Relaxed surfaces of Zr2GaC (P63/mmc)

Miller indices refer to the conventional cell with roughly a = 3.3 Å, c = 14.3 Å. A slab's termination, or an adsorbate's site, needn't be the most stable one. Unless it was free, the lattice is the bulk crystal's, which may come from another functional.

A (0001) slab with N added as an adsorbate (C6Ga6NZr12), relaxed in r2SCAN with the first 15 atoms held:
25
Lattice="0 5.7713 0 -4.9981 2.8857 0 0 0 26.8773" pbc="T T F"
Ga -3.332 1.924 6.315
Ga 0 1.924 6.315
Ga -1.666 4.809 6.315
Zr -1.666 0.962 8.499
Zr -3.332 3.848 8.499
Zr 0 3.848 8.499
C 0 0 9.788
C -1.666 2.886 9.788
C -3.332 5.771 9.788
Zr -3.332 1.924 11.052
Zr 0 1.924 11.052
Zr -1.666 4.809 11.052
Ga -1.666 0.962 13.325
Ga -3.332 3.848 13.325
Ga 0 3.848 13.325
Zr -3.331 1.923 15.497
Zr -4.997 4.809 15.61
Zr -1.665 4.809 15.61
C -4.962 2.865 16.837
C -1.701 2.865 16.837
C -3.331 5.812 16.837
Zr -1.783 1.029 18.173
Zr -3.332 3.712 18.173
Zr -4.881 6.801 18.173
N -3.332 1.924 19.23
